Relaxed structures: P4/mmm MnAl(001) on P63/mmc La(0001)

5 cells of MnAl(001) on 3 of La(0001), with [110] along [11-20]; the film is strained by −1.2% and −5.0% in the plane and +3.4% along its normal. The learned potential PET-MAD placed the film on the substrate, for up to three pairs of terminations. DFT then relaxed up to 6 Å on each side of the interface, with the rest of the substrate held and the rest of the film rigid, and the same atoms of each slab alone.

The strained slab of P4/mmm MnAl(001) alone (20 Al and 20 Mn atoms), relaxed in r2SCAN+rVV10:
40
Lattice="3.7503 0 0 -1.8751 9.7435 0 0 0 25.92" pbc="T T F"
Mn 1.859 0.152 6.577
Mn -0.016 2.101 6.577
Mn 1.859 4.05 6.577
Mn -0.016 5.998 6.577
Mn 1.859 7.947 6.577
Al -0.016 0.152 8.414
Al 1.859 2.101 8.414
Al -0.016 4.05 8.414
Al 1.859 5.998 8.414
Al -0.016 7.947 8.414
Mn 1.859 0.152 10.229
Mn -0.016 2.101 10.229
Mn 1.859 4.05 10.229
Mn -0.016 5.998 10.229
Mn 1.859 7.947 10.229
Al -0.016 0.152 12.05
Al 1.859 2.101 12.05
Al -0.016 4.05 12.05
Al 1.859 5.998 12.05
Al -0.016 7.947 12.05
Mn 1.859 0.152 13.87
Mn -0.016 2.101 13.87
Mn 1.859 4.05 13.87
Mn -0.016 5.998 13.87
Mn 1.859 7.947 13.87
Al -0.016 0.152 15.69
Al 1.859 2.101 15.69
Al -0.016 4.05 15.69
Al 1.859 5.998 15.69
Al -0.016 7.947 15.69
Mn 1.859 0.152 17.51
Mn -0.016 2.101 17.51
Mn 1.859 4.05 17.51
Mn -0.016 5.998 17.51
Mn 1.859 7.947 17.51
Al -0.016 0.152 19.331
Al 1.859 2.101 19.331
Al -0.016 4.05 19.331
Al 1.859 5.998 19.331
Al -0.016 7.947 19.331

The interface (20 Al, 12 La and 20 Mn atoms), relaxed in r2SCAN+rVV10:
52
Lattice="3.7503 0 0 -1.8751 9.7435 0 0 0 38.4" pbc="T T F"
La 0.004 2.159 7.098
La 1.879 5.407 7.098
La 0.004 8.655 7.098
La 1.887 3.236 9.867
La 0.012 6.484 9.867
La -1.863 9.732 9.867
La 1.907 0.783 12.811
La 0.126 4.006 12.848
La 1.714 7.296 12.876
La 2.598 2.805 15.873
La -1.092 9.681 15.933
La -0.604 6.277 16.021
Al 2.829 0.372 18.588
Al 0.953 2.304 18.581
Al 1.054 6.207 18.65
Al 2.889 4.28 18.674
Al -0.865 8.142 18.688
Mn 0.984 0.365 20.428
Mn 2.858 2.315 20.434
Mn -0.854 6.206 20.448
Mn 1.005 4.248 20.499
Mn 1.006 8.161 20.508
Al 2.873 0.365 22.275
Al 0.997 2.306 22.274
Al 2.878 4.256 22.288
Al 1.008 6.207 22.286
Al -0.871 8.158 22.29
Mn 1.003 0.36 24.099
Mn 2.878 2.309 24.099
Mn 1.003 4.258 24.099
Mn -0.872 6.207 24.099
Mn 1.003 8.155 24.099
Al 2.878 0.36 25.92
Al 1.003 2.309 25.92
Al 2.878 4.258 25.92
Al 1.003 6.207 25.92
Al -0.872 8.155 25.92
Mn 1.003 0.36 27.74
Mn 2.878 2.309 27.74
Mn 1.003 4.258 27.74
Mn -0.872 6.207 27.74
Mn 1.003 8.155 27.74
Al 2.878 0.36 29.56
Al 1.003 2.309 29.56
Al 2.878 4.258 29.56
Al 1.003 6.207 29.56
Al -0.872 8.155 29.56
Mn 1.003 0.36 31.38
Mn 2.878 2.309 31.38
Mn 1.003 4.258 31.38
Mn -0.872 6.207 31.38
Mn 1.003 8.155 31.38

The strained slab of P4/mmm MnAl(001) alone (20 Al and 20 Mn atoms), relaxed in r2SCAN+rVV10:
40
Lattice="3.7503 0 0 -1.8751 9.7435 0 0 0 25.92" pbc="T T F"
Al 2.897 0.339 6.626
Al 1.022 2.288 6.626
Al 2.897 4.236 6.626
Al 1.022 6.185 6.626
Al -0.853 8.134 6.626
Mn 1.022 0.339 8.401
Mn 2.897 2.288 8.401
Mn 1.022 4.236 8.401
Mn -0.853 6.185 8.401
Mn 1.022 8.134 8.401
Al 2.897 0.339 10.239
Al 1.022 2.288 10.239
Al 2.897 4.236 10.239
Al 1.022 6.185 10.239
Al -0.853 8.134 10.239
Mn 1.022 0.339 12.05
Mn 2.897 2.288 12.05
Mn 1.022 4.236 12.05
Mn -0.853 6.185 12.05
Mn 1.022 8.134 12.05
Al 2.898 0.339 13.87
Al 1.022 2.288 13.87
Al 2.897 4.236 13.87
Al 1.022 6.185 13.87
Al -0.853 8.134 13.87
Mn 1.022 0.339 15.69
Mn 2.897 2.288 15.69
Mn 1.022 4.236 15.69
Mn -0.853 6.185 15.69
Mn 1.022 8.134 15.69
Al 2.898 0.339 17.51
Al 1.022 2.288 17.51
Al 2.897 4.236 17.51
Al 1.022 6.185 17.51
Al -0.853 8.134 17.51
Mn 1.022 0.339 19.331
Mn 2.897 2.288 19.331
Mn 1.022 4.236 19.331
Mn -0.853 6.185 19.331
Mn 1.022 8.134 19.331
